Relaxed structures: amorphous SiO2/HfO2 with an oxide layer of 75% Al and 25% U

Each slab has the added oxide between SiO2 below and HfO2 above. Learned potentials melted, quenched and relaxed it. DFT then relaxed only its middle, for up to 12 steps.

A slab (Al6Hf24O111Si24U2), relaxed in r2SCAN:
167
Lattice="10.5 0 0 0 10.5 0 0 0 29" pbc="T T F"
O 7.008 1.477 5.274
O 7.602 4.289 5.308
O 7.91 9.407 5.36
O 3.692 1.853 5.475
O 8.846 6.849 5.533
O 3.615 4.779 5.575
O 2.352 7.379 5.65
O 5.194 10.15 5.679
O 0.074 8.82 5.883
Si 6.789 10.482 5.919
Si 7.038 2.917 6.044
O 2.514 9.981 5.977
Si 9.007 8.393 6.086
Si 3.836 0.393 6.229
Si 3.943 3.288 6.229
Si 7.943 5.652 6.18
Si 2.973 6.073 6.398
Si 1.629 8.667 6.371
O 6.534 6.389 6.492
O 5.534 3.272 6.585
O 1.665 5.462 7.149
O 8.116 2.613 7.21
O 4.109 6.675 7.404
O 2.869 3.189 7.459
O 8.678 5.124 7.544
O 6.96 10.434 7.54
O 8.649 8.45 7.684
O 3.984 0.674 7.834
O 0.127 3.354 7.763
Si 5.672 6.67 7.823
Si 1.584 4.051 7.927
O 1.655 8.47 7.997
Si 9.042 3.619 8.058
O 6.181 8.06 8.519
Si 7.398 9.168 8.46
O 5.913 5.393 8.791
O 4.926 2.978 9.089
Si 4.28 1.493 9.232
O 8.782 3.397 9.599
O 1.666 3.971 9.586
Si 1.508 8.434 9.588
Si 5.39 4.304 9.887
O 7.937 9.603 9.9
O 2.85 1.664 9.994
O 0.053 9.001 10.024
O 1.816 6.942 10.091
O 2.643 9.462 10.189
O 5.361 0.783 10.258
Si 1.721 2.656 10.547
O 4.149 4.851 10.793
O 0.365 1.872 10.917
O 6.577 3.903 10.913
Si 9.204 9.256 10.866
Si 8.184 3.829 11.021
Al 3.17 6.325 10.984
O 4.337 7.628 11.07
O 8.752 5.287 11.36
Si 3.558 8.975 11.428
O 8.833 7.936 11.695
O 9.354 0.021 11.86
Si 5.33 0.862 11.907
Si 9.824 1.538 12.141
O 8.652 2.674 12.059
O 2.093 3.161 12.079
O 4.388 10.096 12.232
O 4.658 2.27 12.356
Si 8.784 6.505 12.427
O 2.517 5.859 12.557
O 2.497 8.602 12.621
O 6.643 0.606 12.86
U 3.552 3.897 13.136
O 7.349 6.463 13.227
O 10.062 6.293 13.348
O 10.377 1.565 13.684
Al 1.205 6.159 13.714
O 4.942 4.767 13.845
Si 3.016 8.346 14.119
O 4.442 7.657 14.368
Si 6.631 0.405 14.496
O 1.724 4.779 14.638
O 1.684 7.57 14.712
O 5.205 0.903 15.025
O 3.037 2.691 15.02
U 6.422 7.086 14.971
O 6.873 9.337 14.974
O 2.783 9.686 15.023
O 7.894 1.103 15.284
Hf 9.863 1.127 15.539
O 9.844 9.569 15.465
O 8.242 7.257 15.6
Al 1.088 9.182 15.706
Hf 3.467 0.933 15.973
O 5.78 5.551 16.127
Hf 1.877 3.836 16.337
O 1.294 0.474 16.381
O 0.102 2.772 16.815
Hf 8.074 9.018 16.796
O 6.295 7.817 17.053
O 1.156 8.133 17.09
O 0.664 5.415 17.323
O 3.106 5.036 17.492
O 4.365 0.26 17.584
O 2.758 2.3 17.555
Al 2.054 6.614 17.625
O 9.535 0.271 17.732
Hf 5.298 6.165 17.946
O 3.691 7.412 17.949
O 8.292 3.913 18.228
O 8.932 7.834 18.209
Hf 0.972 1.435 18.326
O 7.017 10.046 18.422
O 5.359 4.086 18.521
Hf 10.159 4.331 18.645
Hf 0.393 8.634 18.863
Hf 5.217 0.328 19.237
O 1.398 3.433 19.207
O 1.446 10.235 19.154
Hf 3.412 3.805 19.286
Hf 8.457 0.579 19.447
O 6.841 6.091 19.397
O 1.644 7.17 19.358
Hf 6.977 3.86 19.598
O 6.849 1.838 19.663
O 9.815 2.11 19.729
Al 8.283 7.041 19.687
Al 3.376 7.555 19.755
O 4.256 2.107 19.946
O 4.082 5.818 19.937
O 9.563 5.795 19.935
O 4.402 9.087 19.973
O 9.391 9.315 20.073
O 3.03 0.477 21.589
O 8.28 0.46 21.588
O 3.031 3.971 21.582
O 8.28 3.961 21.583
O 3.03 7.479 21.585
O 8.28 7.463 21.586
O 0.31 0.47 21.784
O 5.56 0.468 21.781
O 0.309 3.968 21.784
O 5.559 3.968 21.778
O 0.307 7.473 21.785
O 5.559 7.471 21.78
Hf 4.444 2.219 22.067
Hf 9.695 2.217 22.07
Hf 4.448 5.72 22.064
Hf 9.697 5.717 22.069
Hf 4.443 9.22 22.071
Hf 9.693 9.22 22.073
Hf 1.78 0.473 23.175
Hf 7.029 0.463 23.172
Hf 1.785 3.97 23.17
Hf 7.032 3.963 23.168
Hf 1.782 7.473 23.172
Hf 7.031 7.463 23.171
O 3.078 2.226 23.544
O 8.325 2.212 23.541
O 3.081 5.723 23.536
O 8.329 5.707 23.541
O 3.076 9.224 23.546
O 8.324 9.208 23.547
O 0.635 2.222 23.6
O 5.883 2.216 23.595
O 0.64 5.722 23.595
O 5.887 5.716 23.592
O 0.633 9.225 23.601
O 5.882 9.216 23.599

A slab (Al6Hf24O111Si24U2), relaxed in r2SCAN:
167
Lattice="10.5 0 0 0 10.5 0 0 0 29" pbc="T T F"
O 0.666 5.363 5.237
O 9.705 2.914 5.319
O 2.442 7.147 5.606
O 10.183 0.298 5.746
O 4.953 0.424 5.677
O 7.594 1.298 5.757
O 0.193 8.203 5.843
O 2.316 9.972 5.843
Si 9.18 1.547 6.095
Si 10.303 4.247 6.052
O 4.221 5.457 6.085
Si 0.956 6.766 6.06
O 5.508 2.968 6.213
O 4.506 8.368 6.305
Si 0.749 9.684 6.309
Si 6.073 1.426 6.359
O 6.653 5.391 6.35
Si 3.874 9.891 6.38
O 9.153 5.271 6.511
Si 3.725 6.947 6.542
Si 5.353 4.503 6.73
O 0.578 3.699 7.374
Si 7.882 5.614 7.356
O 9.308 1.839 7.694
O 0.909 6.389 7.659
O 6.154 0.969 7.925
O 0.769 9.697 7.942
O 3.804 10.355 7.944
O 7.91 7.113 8.006
O 3.369 6.848 8.139
O 5.13 4.514 8.351
Si 10.492 2.656 8.469
O 7.689 4.542 8.577
O 1.204 1.643 8.847
Si 2.011 6.292 8.845
Si 4.909 0.551 8.894
Si 1.231 0.034 9.286
Si 6.32 4.863 9.439
O 4.476 2.009 9.46
O 2.22 4.849 9.55
Si 7.779 7.407 9.591
O 9.798 3.002 9.907
O 6.526 6.398 9.982
O 1.555 7.301 9.981
O 2.555 0.094 10.21
O 9.219 7.052 10.231
O 7.593 8.905 10.246
O 5.209 10.153 10.224
O 0.317 9.595 10.384
O 5.966 3.918 10.671
Si 4.855 2.761 10.836
Si 2.343 4.442 11.131
Si 0.927 8.243 11.079
O 8.875 4.981 11.24
O 3.436 3.292 11.399
Si 9.835 3.697 11.364
O 0.893 4 11.651
Si 5.316 0.099 11.787
O 5.557 1.69 11.832
Si 9.167 6.487 11.818
Si 7.836 9.098 11.865
Al 2.368 10.404 11.915
O 2.769 5.719 12.005
O 2.156 8.66 12.087
O 0.068 7.391 12.209
O 9.008 10.097 12.443
O 5.003 7.331 12.462
O 8.068 7.584 12.461
O 6.488 9.747 12.463
O 1.009 0.627 12.695
O 9.327 3.096 12.822
O 3.958 10.433 12.755
Si 10.181 0.123 13.446
O 5.914 4.064 13.449
O 9.506 5.72 13.429
U 3.468 7.108 13.36
Si 9.476 4.137 14.088
O 0.119 9.232 14.37
Hf 10.252 7.281 14.519
O 1.843 7.025 14.599
O 4.02 2.286 14.67
O 9.948 0.974 14.807
O 0.4 4.054 14.814
O 4.143 5.713 14.9
Hf 4.01 0.434 14.98
O 4.291 8.275 15.039
O 5.92 10.251 15.145
U 5.494 3.819 15.171
O 8.287 4.364 15.175
O 8.28 7.551 15.354
O 6.541 2.211 15.791
Al 0.425 10.396 15.822
O 2.191 0.024 15.877
Hf 6.379 8.425 15.872
Al 0.878 4.606 16.372
O 10.374 6.259 16.372
Hf 3.532 6.941 16.535
Hf 8.231 5.821 16.626
O 6.272 6.284 16.627
Al 6.352 0.768 16.799
O 2.372 5.311 16.945
O 4.54 0.572 17.073
O 4.874 3.895 17.053
O 7.317 9.664 17.084
O 10.162 9.681 17.238
O 2.065 8.201 17.296
O 4.866 8.363 17.448
O 0.64 3.462 17.622
O 7.719 4.34 17.926
Hf 2.989 10.077 17.902
Hf 0.207 7.68 18.222
O 7.285 1.319 18.285
O 8.736 6.985 18.266
Hf 5.831 4.887 18.539
Hf 8.67 10.258 18.547
O 4.019 6.169 18.637
O 1.873 0.892 18.675
Al 2.418 5.257 18.753
O 1.098 6.309 19.12
O 9.656 1.318 19.225
Hf 0.982 2.553 19.329
Hf 8.184 2.851 19.363
Hf 4.944 7.918 19.441
O 6.487 6.483 19.594
O 2.597 3.841 19.723
O 9.571 8.793 19.704
O 6.725 8.985 19.743
O 3.348 9.129 19.672
Al 7.928 7.566 19.757
O 6.358 3.623 19.914
O 9.857 3.783 19.927
O 1.155 2.511 21.528
O 4.658 2.509 21.523
O 8.157 2.513 21.523
O 1.164 7.762 21.51
O 4.658 7.76 21.521
O 8.157 7.763 21.514
O 1.163 5.037 21.712
O 4.661 5.037 21.713
O 8.161 5.04 21.711
O 1.162 10.292 21.707
O 4.663 10.288 21.72
O 8.16 10.29 21.714
Hf 2.912 3.921 22.007
Hf 6.411 3.923 22.002
Hf 9.91 3.925 22.008
Hf 2.91 9.174 21.999
Hf 6.411 9.175 22.004
Hf 9.911 9.177 21.993
Hf 1.16 1.256 23.108
Hf 4.662 1.26 23.109
Hf 8.161 1.261 23.107
Hf 1.164 6.514 23.096
Hf 4.662 6.507 23.104
Hf 8.162 6.513 23.099
O 2.907 0.111 23.527
O 6.414 0.111 23.535
O 9.913 0.113 23.524
O 2.91 2.553 23.483
O 6.409 2.554 23.478
O 9.904 2.557 23.485
O 2.913 5.363 23.529
O 6.412 5.361 23.527
O 9.913 5.368 23.526
O 2.905 7.806 23.474
O 6.414 7.803 23.476
O 9.912 7.808 23.464

A slab (Al6Hf24O111Si24U2), relaxed in r2SCAN:
167
Lattice="10.5 0 0 0 10.5 0 0 0 29" pbc="T T F"
O 9.567 7.525 5.201
O 6.724 8.22 5.18
O 1.742 6.793 5.657
O 4.538 7.1 5.701
Si 8.147 7.855 5.969
Si 5.357 8.448 6.118
Si 0.199 6.823 6.18
O 7.968 3.675 6.35
O 10.166 5.298 6.429
Si 3.17 6.574 6.429
O 4.016 9.436 6.46
O 6.979 1.038 6.642
O 5.403 3.307 6.63
O 3.407 5.007 6.681
O 7.877 6.436 6.814
O 8.493 9.266 6.751
Si 6.842 2.643 6.978
Si 8.683 5.002 7.035
O 6.141 8.973 7.475
Si 7.304 10.127 7.463
Si 4.506 4.257 7.597
O 0.11 7.643 7.582
O 3.148 7.397 7.834
Si 3.329 9.028 7.909
O 1.824 9.548 8.158
O 5.345 5.358 8.51
O 6.963 2.756 8.588
O 3.683 3.305 8.608
O 8.854 4.557 8.609
Si 0.592 8.653 8.745
O 7.638 0.006 8.99
O 9.391 1.949 9.235
O 4.172 9.455 9.225
O 10.077 9.801 9.229
Si 8.325 3.195 9.351
Si 9.036 0.422 9.659
Si 5.216 5.736 10.082
O 0.977 7.795 10.066
Si 3.394 3.447 10.202
O 4.43 7.123 10.351
O 6.643 8.422 10.382
Si 5.004 8.639 10.405
O 8.987 7.297 10.525
O 1.883 3.845 10.602
O 6.73 5.844 10.619
O 4.388 4.576 10.807
O 7.891 3.35 10.909
O 3.728 2.085 10.964
Si 7.48 7.205 11.072
O 8.772 0.481 11.229
Si 10.471 7.183 11.181
O 0.287 5.647 11.47
Si 0.928 4.223 11.849
O 10.235 3.112 11.907
O 4.855 9.272 11.884
Si 8.7 3.335 12.296
O 5.63 1.165 12.422
Si 4.166 1.852 12.496
O 0.01 7.983 12.565
O 7.551 7.122 12.701
Si 8.582 0.407 12.794
Si 5.695 10.142 12.979
O 3.116 0.898 13.207
O 8.457 4.643 13.172
O 7.326 9.973 13.173
O 8.277 2.028 13.31
O 1.517 4.226 13.342
O 4.378 3.2 13.411
O 9.969 10.426 13.42
Si 7.609 5.909 13.79
Si 0.09 8.961 13.841
O 6.082 5.318 13.921
O 1.624 9.127 14.27
O 5.009 9.907 14.412
O 3.277 5.328 14.932
Hf 2.745 0.07 14.95
O 9.567 8.5 15.021
U 5.138 4.008 15.139
Al 7.752 2.154 15.221
O 8.163 6.287 15.217
O 6.088 1.665 15.286
O 1.703 1.731 15.362
U 1.667 4.486 15.446
O 0.54 6.141 15.518
O 9.022 1.125 15.765
O 7.414 3.732 15.903
Al 5.655 0.079 16.012
Al 9.522 6.912 16.107
O 0.065 3.609 16.154
Al 0.227 1.511 16.274
O 3.781 3.232 16.344
O 7.211 9.696 16.449
Al 9.082 9.752 16.352
O 0.399 10.184 16.475
O 3.989 10.125 16.566
O 5.301 5.147 16.792
O 9.42 8.13 17.453
Hf 7.343 4.701 17.715
O 9.328 5.615 17.689
O 2.255 5.739 17.76
O 5.76 0.765 17.919
O 6.939 6.675 17.915
O 0.132 1.88 17.993
O 2.022 3.407 18.142
O 2.268 0.431 18.21
Hf 3.835 4.351 18.25
O 9.029 10.406 18.274
Hf 0.075 4.049 18.423
Hf 0.679 9.631 18.401
Al 3.759 9.862 18.362
Hf 7.078 9.77 18.491
O 2.517 8.528 18.559
O 8.594 3.291 18.655
O 5.869 3.611 18.656
O 5.213 8.768 18.758
Hf 9.071 6.975 19.341
Hf 2.02 6.823 19.427
Hf 9.27 1.585 19.529
Hf 1.996 1.876 19.541
Hf 5.913 7.058 19.543
Hf 5.484 1.844 19.591
O 0.307 8.026 19.633
O 4.029 5.917 19.742
O 3.771 2.966 19.77
O 0.361 5.56 19.879
O 7.578 8.32 19.851
O 4.02 0.373 19.968
O 7.326 0.741 19.987
O 7.506 5.618 20.017
O 0.446 0.323 20.056
O 0.316 2.944 20.132
O 2.189 6.806 21.646
O 5.684 6.809 21.648
O 9.184 6.812 21.645
O 2.18 1.557 21.653
O 5.692 1.558 21.651
O 9.185 1.564 21.651
O 2.186 4.277 21.842
O 5.685 4.279 21.838
O 9.185 4.284 21.846
O 2.183 9.529 21.843
O 5.685 9.531 21.847
O 9.184 9.534 21.842
Hf 0.434 0.149 22.134
Hf 3.934 0.143 22.134
Hf 7.435 0.149 22.135
Hf 0.437 5.396 22.128
Hf 3.935 5.395 22.129
Hf 7.434 5.398 22.128
Hf 2.184 2.81 23.236
Hf 5.686 2.812 23.233
Hf 9.185 2.811 23.237
Hf 2.184 8.057 23.232
Hf 5.684 8.058 23.234
Hf 9.184 8.062 23.23
O 0.432 1.516 23.611
O 3.937 1.515 23.603
O 7.439 1.517 23.611
O 0.437 6.765 23.6
O 3.935 6.763 23.604
O 7.434 6.766 23.603
O 0.436 3.959 23.66
O 3.936 3.957 23.659
O 7.433 3.96 23.657
O 0.433 9.207 23.659
O 3.931 9.205 23.662
O 7.435 9.207 23.66

A slab (Al6Hf24O111Si24U2), relaxed in r2SCAN:
167
Lattice="10.5 0 0 0 10.5 0 0 0 29" pbc="T T F"
O 8.241 4.316 5.193
O 5.349 4.508 5.326
O 0.232 5.026 5.312
O 10.277 2.437 5.715
O 2.716 5.594 5.726
O 0.695 7.567 5.783
Si 9.689 3.949 5.899
Si 6.854 4.629 6.008
O 0.072 10.287 5.961
Si 1.188 6.043 6.13
O 2.595 9.152 6.142
O 8.18 1.117 6.155
Si 3.985 4.705 6.251
O 5.634 1.477 6.375
Si 0.996 9.025 6.449
Si 9.772 1.103 6.513
O 3.477 3.138 6.49
O 6.851 6.189 6.518
O 5.046 8.304 6.954
Si 7.044 1.832 7.07
Si 4.295 1.884 7.187
O 6.988 3.467 7.159
Si 3.743 9.258 7.291
O 3.729 0.395 7.504
O 9.613 4.097 7.526
O 4.532 5.652 7.502
Si 5.669 6.847 7.457
O 0.929 5.877 7.741
O 0.747 9.041 8.06
O 9.845 1.242 8.164
O 7.288 1.22 8.566
O 4.702 2.615 8.571
Si 10.188 5.199 8.564
O 3.22 8.6 8.684
O 8.946 6.193 8.849
O 6.398 7.083 8.882
Si 8.745 1.157 9.303
Si 1.712 8.62 9.322
Si 7.664 6.62 9.806
O 0.237 4.904 10.043
O 8.869 10.217 9.971
O 1.488 7.226 10.142
Si 4.847 2.571 10.179
O 9.215 2.366 10.271
O 1.424 9.802 10.37
O 5.89 1.464 10.739
O 2.693 4.84 10.727
O 8.037 7.887 10.699
O 3.369 2.237 10.805
O 5.196 4.035 10.786
Si 1.362 5.78 10.872
O 7.144 5.565 10.958
Si 8.539 9.287 11.238
Si 10.1 2.401 11.635
Si 2.638 3.447 11.581
O 1.046 3.173 11.821
Si 5.825 5.133 11.815
Si 0.729 9.947 11.828
Si 6.014 0.422 11.98
O 0.09 0.912 11.979
O 9.914 9 12.047
O 4.739 9.981 12.037
O 7.387 10.089 12.051
O 1.085 5.837 12.471
O 5.02 6.298 12.574
O 9.078 2.98 12.697
O 1.851 9.656 12.901
O 3.227 3.632 13.103
O 6.015 4.109 13.2
Al 3.52 9.874 13.224
O 6.022 1.423 13.312
Hf 1.538 4.691 14.047
Al 4.618 6.958 14.226
Al 9.108 2.382 14.293
O 3.743 8.537 14.408
O 3.694 0.614 14.512
U 5.279 2.839 14.499
O 9.008 0.709 14.662
O 0.227 3.082 14.773
O 3.216 5.993 14.921
O 7.639 2.999 15.062
O 6.008 7.279 15.201
O 8.874 8.353 15.313
O 8.273 5.568 15.388
O 1.291 0.215 15.501
O 0.739 5.658 15.481
O 2.692 3.195 15.652
Al 7.665 7.165 15.68
Hf 9.888 9.916 15.71
Hf 3.107 9.806 15.928
O 5.375 1.786 16.055
Si 7.722 4.271 16.077
Al 2.015 6.595 16.13
U 1.302 2.209 16.424
O 6.072 4.382 16.38
O 1.593 8.299 16.575
O 10.237 1.509 17.033
O 4.714 9.659 17.243
O 8.574 3.848 17.397
O 7.509 7.254 17.548
O 2.871 0.698 17.573
O 2.139 6.025 17.836
O 9.808 9.561 17.769
Hf 5.26 1.206 18.042
O 4.82 6.579 18.117
O 4.025 3.128 18.151
O 1.013 3.736 18.164
O 10.29 6.597 18.204
Al 0.494 8.274 18.189
Hf 5.516 4.584 18.347
Hf 5.883 8.357 18.267
O 6.86 10.425 18.346
O 6.519 2.677 18.736
Si 0.699 5.276 18.707
O 1.918 8.529 19.226
Hf 8.376 3.263 19.286
Hf 8.443 6.717 19.338
Hf 3.237 6.771 19.437
Hf 8.543 10.034 19.382
O 7.156 5.086 19.454
Hf 2.746 10.418 19.528
Hf 2.628 3.332 19.573
O 9.169 1.436 19.78
O 1.735 1.539 19.843
O 9.757 4.876 19.77
O 7.239 8.345 19.784
O 4.434 1.078 19.861
O 9.776 8.381 19.911
O 4.441 8.47 19.85
O 4.252 4.91 19.951
O 1.736 5.214 20.011
O 3.244 3.185 21.549
O 3.243 6.68 21.549
O 8.492 6.682 21.549
O 3.242 10.178 21.548
O 8.493 3.178 21.55
O 8.492 10.181 21.55
O 0.523 3.179 21.746
O 5.772 3.18 21.747
O 0.521 6.675 21.746
O 5.771 6.681 21.745
O 0.519 10.178 21.746
O 5.772 10.181 21.746
Hf 4.66 1.429 22.03
Hf 9.908 1.43 22.032
Hf 4.658 4.931 22.033
Hf 9.908 4.927 22.033
Hf 4.658 8.431 22.032
Hf 9.907 8.427 22.032
Hf 1.996 3.179 23.136
Hf 7.245 3.179 23.136
Hf 1.995 6.677 23.136
Hf 7.244 6.68 23.135
Hf 1.994 10.178 23.133
Hf 7.246 10.18 23.137
O 3.292 1.431 23.501
O 8.542 1.433 23.508
O 3.292 4.933 23.508
O 8.539 4.93 23.504
O 3.292 8.429 23.506
O 8.543 8.43 23.508
O 0.851 1.429 23.559
O 6.1 1.429 23.561
O 0.849 4.928 23.562
O 6.098 4.931 23.56
O 0.851 8.428 23.556
O 6.101 8.432 23.559

A slab (Al6Hf24O111Si24U2), relaxed in r2SCAN:
167
Lattice="10.5 0 0 0 10.5 0 0 0 29" pbc="T T F"
O 6.974 1.133 5.178
O 1.548 0.157 5.402
O 4.211 0.313 5.358
O 9.504 0.503 5.368
O 8.792 3.213 5.367
Si 8.408 1.641 5.766
O 10.424 8.464 5.896
Si 5.689 0.572 6.028
O 9.564 5.928 6.016
Si 2.854 0.858 6.074
O 3.076 2.492 6.149
Si 0.152 10.073 6.061
Si 8.686 4.574 6.313
O 7.142 5.053 6.294
O 6.045 9.573 6.523
Si 9.586 7.378 6.793
O 4.683 4.481 6.911
O 8.088 7.968 6.892
O 5.433 1.809 7.065
Si 4.251 2.934 7.211
O 8.391 1.663 7.401
Si 5.97 5.375 7.358
O 5.741 6.997 7.437
Si 6.633 8.383 7.435
O 2.651 0.529 7.684
O 0.504 2.255 7.739
O 0.215 10.229 7.697
O 9.149 4.119 7.807
Si 9.465 2.589 8.203
Si 1.196 0.878 8.318
O 10.138 7.206 8.326
O 3.826 2.789 8.75
O 6.43 4.784 8.794
O 6.766 9.087 8.878
O 9.47 2.332 9.789
Si 9.651 7.293 9.835
O 1.016 0.752 9.907
O 7.986 7.014 9.947
Si 7.739 8.647 10.131
O 9.377 8.907 10.068
Si 3.45 3.412 10.228
Si 6.097 5.17 10.326
O 2.114 4.243 10.413
O 5.144 6.456 10.476
O 0.085 6.402 10.724
O 5.036 3.891 10.802
Si 10.316 1.403 10.861
Al 0.689 4.921 11.395
O 7.266 5.022 11.38
O 3.504 2.353 11.521
O 7.254 9.229 11.52
O 4.736 8.76 11.574
O 9.142 0.694 11.65
O 9.71 4.008 11.757
Si 4.496 7.178 11.794
O 5.656 0.765 11.868
O 2.887 7.08 11.867
O 0.886 1.907 12.01
Al 7.533 0.316 12.101
Al 5.413 2.556 12.105
Si 8.242 4.146 12.327
O 3.03 0.098 12.365
O 7.282 2.739 12.401
Si 4.572 10.089 12.429
Si 2.368 1.575 12.512
O 1.28 5.409 12.959
O 5.112 6.453 13.096
Si 1.913 6.861 13.149
O 0.869 8.107 13.261
O 5.184 2.671 13.839
O 7.391 0.514 13.898
O 8.211 4.722 13.861
O 2.473 2.09 14.012
O 4.936 9.765 13.971
Si 10.443 8.488 14.538
O 9.363 2.198 14.602
Al 4.372 6.067 14.609
O 2.786 6.862 14.567
O 9.154 7.541 14.576
O 10.052 10.072 14.585
U 7.228 2.163 14.797
Al 8.957 5.874 14.964
O 3.664 4.564 15.183
Hf 3.748 2.648 15.39
Si 9.951 0.935 15.476
O 0.127 5.409 15.461
Si 4.726 10.115 15.541
O 5.425 1.103 15.833
O 6.583 3.671 15.815
O 0.926 8.242 15.85
O 3.157 10.42 15.831
O 5.449 6.356 15.98
O 0.845 1.02 16.299
O 8.645 0.919 16.495
U 1.661 5.614 16.539
O 5.243 8.957 16.496
O 8.171 5.818 16.582
Al 6.532 5.191 16.708
O 1.685 3.622 16.756
Hf 1.728 9.646 16.986
O 3.733 2.51 17.435
O 3.174 5.988 17.561
Hf 4.972 7.426 17.743
O 3.108 8.515 17.952
O 10.108 8.237 18.076
Hf 1.652 2.078 18.173
O 10.072 2.71 18.183
O 6.848 2.833 18.208
O 6.968 7.936 18.206
O 6.667 0.331 18.263
O 0.202 5.548 18.325
O 5.962 5.436 18.361
Hf 8.74 6.857 18.365
Hf 8.399 1.522 18.457
O 0.699 0.149 18.605
O 3.082 0.589 18.712
Hf 5.048 1.536 18.681
Hf 10.188 4.079 19.65
O 8.46 5.322 19.648
Hf 6.754 4.129 19.739
Hf 10.279 9.287 19.744
Hf 6.828 9.398 19.681
O 8.624 0.055 19.795
Hf 3.379 9.39 19.802
O 4.964 8.03 19.871
O 1.415 2.947 19.974
O 5.09 0.037 20.11
O 5.174 2.862 20.173
O 8.479 2.852 20.195
O 8.575 8.027 20.195
O 1.576 8.436 20.254
O 3.288 9.302 21.845
O 6.796 9.302 21.847
O 10.291 9.303 21.846
O 3.284 4.055 21.851
O 6.796 4.053 21.853
O 10.292 4.054 21.854
O 3.287 1.526 22.045
O 6.792 1.525 22.043
O 10.289 1.526 22.048
O 3.29 6.774 22.046
O 6.789 6.773 22.042
O 10.288 6.773 22.046
Hf 1.538 2.641 22.337
Hf 5.039 2.639 22.329
Hf 8.541 2.643 22.335
Hf 1.538 7.888 22.328
Hf 5.04 7.889 22.33
Hf 8.539 7.891 22.328
Hf 3.288 0.05 23.432
Hf 6.791 0.054 23.432
Hf 10.289 0.051 23.433
Hf 3.288 5.303 23.437
Hf 6.789 5.305 23.436
Hf 10.288 5.304 23.439
O 1.541 4.007 23.813
O 5.036 4.008 23.801
O 8.544 4.008 23.812
O 1.541 9.254 23.802
O 5.04 9.257 23.801
O 8.542 9.257 23.803
O 1.538 1.196 23.863
O 5.04 1.198 23.855
O 8.539 1.2 23.862
O 1.538 6.45 23.86
O 5.04 6.451 23.863
O 8.535 6.452 23.86
